Relaxed surfaces of RuPdO4 (Cmmm)

Miller indices refer to the conventional cell with roughly a = 6.3 Å, b = 6.3 Å, c = 3.1 Å. A slab's termination, or an adsorbate's site, needn't be the most stable one. Unless it was free, the lattice is the bulk crystal's, which may come from another functional.

A (100) slab with O added as an adsorbate (25 O, 6 Pd and 6 Ru atoms), relaxed in RPBE with the first 22 atoms held:
37
Lattice="6.3784 0 0 0 6.4719 0 0 0 23.3925" pbc="T T F"
O 1.595 0 5.944
O 4.784 0 5.944
O 0 1.949 6.943
O 3.189 1.949 6.943
O 0 4.523 6.943
O 3.189 4.523 6.943
Ru 0 0 7.074
Ru 3.189 0 7.074
Pd 1.595 3.236 7.077
Pd 4.784 3.236 7.077
O 1.595 0 8.336
O 4.784 0 8.336
O 1.595 3.236 9.264
O 4.784 3.236 9.264
Pd 1.595 0 10.446
Pd 4.784 0 10.446
O 0 1.323 10.446
O 3.189 1.323 10.446
Ru 0 3.236 10.446
Ru 3.189 3.236 10.446
O 0 5.149 10.446
O 3.189 5.149 10.446
O 1.567 3.236 11.631
O 4.811 3.236 11.631
O 1.716 0 12.454
O 4.662 0 12.454
Ru 3.189 0 13.602
O 3.189 1.962 13.825
O 3.189 4.51 13.825
Pd 1.604 3.236 14.246
Pd 4.775 3.236 14.246
O 0 1.889 14.696
O 0 4.583 14.696
O 1.814 0 15.004
O 4.564 0 15.004
Ru 0 0 15.306
O 0 0 16.996

A (100) slab with O added as an adsorbate (25 O, 6 Pd and 6 Ru atoms), relaxed in RPBE with the first 22 atoms held:
37
Lattice="6.3784 0 0 0 6.4719 0 0 0 23.3925" pbc="T T F"
O 1.595 0 5.944
O 4.784 0 5.944
O 0 1.949 6.943
O 3.189 1.949 6.943
O 0 4.523 6.943
O 3.189 4.523 6.943
Ru 0 0 7.074
Ru 3.189 0 7.074
Pd 1.595 3.236 7.077
Pd 4.784 3.236 7.077
O 1.595 0 8.336
O 4.784 0 8.336
O 1.595 3.236 9.264
O 4.784 3.236 9.264
Pd 1.595 0 10.446
Pd 4.784 0 10.446
O 0 1.323 10.446
O 3.189 1.323 10.446
Ru 0 3.236 10.446
Ru 3.189 3.236 10.446
O 0 5.149 10.446
O 3.189 5.149 10.446
O 1.594 3.231 11.623
O 4.783 3.232 11.631
O 4.784 0.004 12.52
O 1.598 0.003 12.72
Pd 1.597 3.242 13.774
Pd 4.785 3.241 13.751
Ru 3.263 0.009 13.85
Ru 6.305 0.003 13.851
O 3.194 1.96 13.93
O 6.377 1.953 13.922
O -0.001 4.522 13.92
O 3.192 4.525 13.933
O 4.783 -0.001 14.994
O 2.265 0.008 15.527
O 0.922 6.471 15.527

A (100) slab (24 O, 6 Pd and 6 Ru atoms), relaxed in RPBE with the first 22 atoms held:
36
Lattice="6.3784 0 0 0 6.4719 0 0 0 23.3925" pbc="T T F"
O 1.595 0 5.944
O 4.784 0 5.944
O 0 1.949 6.943
O 3.189 1.949 6.943
O 0 4.523 6.943
O 3.189 4.523 6.943
Ru 0 0 7.074
Ru 3.189 0 7.074
Pd 1.595 3.236 7.077
Pd 4.784 3.236 7.077
O 1.595 0 8.336
O 4.784 0 8.336
O 1.595 3.236 9.264
O 4.784 3.236 9.264
Pd 1.595 0 10.446
Pd 4.784 0 10.446
O 0 1.323 10.446
O 3.189 1.323 10.446
Ru 0 3.236 10.446
Ru 3.189 3.236 10.446
O 0 5.149 10.446
O 3.189 5.149 10.446
O 1.575 3.236 11.636
O 4.803 3.236 11.636
O 1.732 0 12.444
O 4.647 0 12.444
Ru 3.189 0 13.626
O 3.189 1.949 13.936
O 3.189 4.523 13.936
Pd 1.582 3.236 14.336
Pd 4.796 3.236 14.336
O 0 1.939 14.828
O 0 4.533 14.828
O 1.769 0 14.996
O 4.609 0 14.996
Ru 0 0 15.155

A (100) slab with Cl added as an adsorbate (1 Cl, 24 O, 6 Pd and 6 Ru atoms), relaxed in RPBE with the first 22 atoms held:
37
Lattice="6.3784 0 0 0 6.4719 0 0 0 23.3925" pbc="T T F"
O 1.595 0 5.944
O 4.784 0 5.944
O 0 1.949 6.943
O 3.189 1.949 6.943
O 0 4.523 6.943
O 3.189 4.523 6.943
Ru 0 0 7.074
Ru 3.189 0 7.074
Pd 1.595 3.236 7.077
Pd 4.784 3.236 7.077
O 1.595 0 8.336
O 4.784 0 8.336
O 1.595 3.236 9.264
O 4.784 3.236 9.264
Pd 1.595 0 10.446
Pd 4.784 0 10.446
O 0 1.323 10.446
O 3.189 1.323 10.446
Ru 0 3.236 10.446
Ru 3.189 3.236 10.446
O 0 5.149 10.446
O 3.189 5.149 10.446
O 4.785 3.236 11.602
O 1.598 3.236 11.7
O 1.598 0 12.525
O 4.79 0 12.516
Ru 3.207 0 13.783
Ru 6.371 0 13.792
O 3.227 1.926 13.788
O 6.356 1.927 13.798
Pd 1.604 3.236 13.794
Pd 4.792 3.236 13.795
O 3.227 4.546 13.788
O 6.356 4.545 13.798
O 1.601 0 14.885
O 4.797 0 14.945
Cl 1.611 3.236 16.105

A (100) slab with Cl added as an adsorbate (1 Cl, 24 O, 6 Pd and 6 Ru atoms), relaxed in RPBE with the first 22 atoms held:
37
Lattice="6.3784 0 0 0 6.4719 0 0 0 23.3925" pbc="T T F"
O 1.595 0 5.944
O 4.784 0 5.944
O 0 1.949 6.943
O 3.189 1.949 6.943
O 0 4.523 6.943
O 3.189 4.523 6.943
Ru 0 0 7.074
Ru 3.189 0 7.074
Pd 1.595 3.236 7.077
Pd 4.784 3.236 7.077
O 1.595 0 8.336
O 4.784 0 8.336
O 1.595 3.236 9.264
O 4.784 3.236 9.264
Pd 1.595 0 10.446
Pd 4.784 0 10.446
O 0 1.323 10.446
O 3.189 1.323 10.446
Ru 0 3.236 10.446
Ru 3.189 3.236 10.446
O 0 5.149 10.446
O 3.189 5.149 10.446
O 1.595 3.236 11.63
O 4.784 3.236 11.635
O 1.595 0 12.575
O 4.784 0 12.564
Ru 3.247 0 13.789
Ru 6.319 0 13.789
Pd 1.594 3.236 13.827
Pd 4.783 3.236 13.842
O 0.001 1.93 13.975
O 3.188 1.93 13.975
O 0.001 4.542 13.975
O 3.188 4.542 13.975
O 4.784 0 14.962
O 1.594 0 15.073
Cl 1.597 0 16.78

A (100) slab (24 O, 6 Pd and 6 Ru atoms), relaxed in RPBE with the first 22 atoms held:
36
Lattice="6.3784 0 0 0 6.4719 0 0 0 23.3925" pbc="T T F"
O 1.595 0 5.944
O 4.784 0 5.944
O 0 1.949 6.943
O 3.189 1.949 6.943
O 0 4.523 6.943
O 3.189 4.523 6.943
Ru 0 0 7.074
Ru 3.189 0 7.074
Pd 1.595 3.236 7.077
Pd 4.784 3.236 7.077
O 1.595 0 8.336
O 4.784 0 8.336
O 1.595 3.236 9.264
O 4.784 3.236 9.264
Pd 1.595 0 10.446
Pd 4.784 0 10.446
O 0 1.323 10.446
O 3.189 1.323 10.446
Ru 0 3.236 10.446
Ru 3.189 3.236 10.446
O 0 5.149 10.446
O 3.189 5.149 10.446
O 1.595 3.236 11.628
O 4.784 3.236 11.628
O 1.594 0 12.563
O 4.784 0 12.563
Ru 3.194 0 13.824
Ru 6.373 0 13.83
Pd 1.595 3.236 13.82
Pd 4.784 3.236 13.822
O 3.191 1.947 13.949
O 6.377 1.948 13.95
O 3.191 4.525 13.949
O 6.377 4.524 13.95
O 1.592 0 14.943
O 4.786 0 14.972
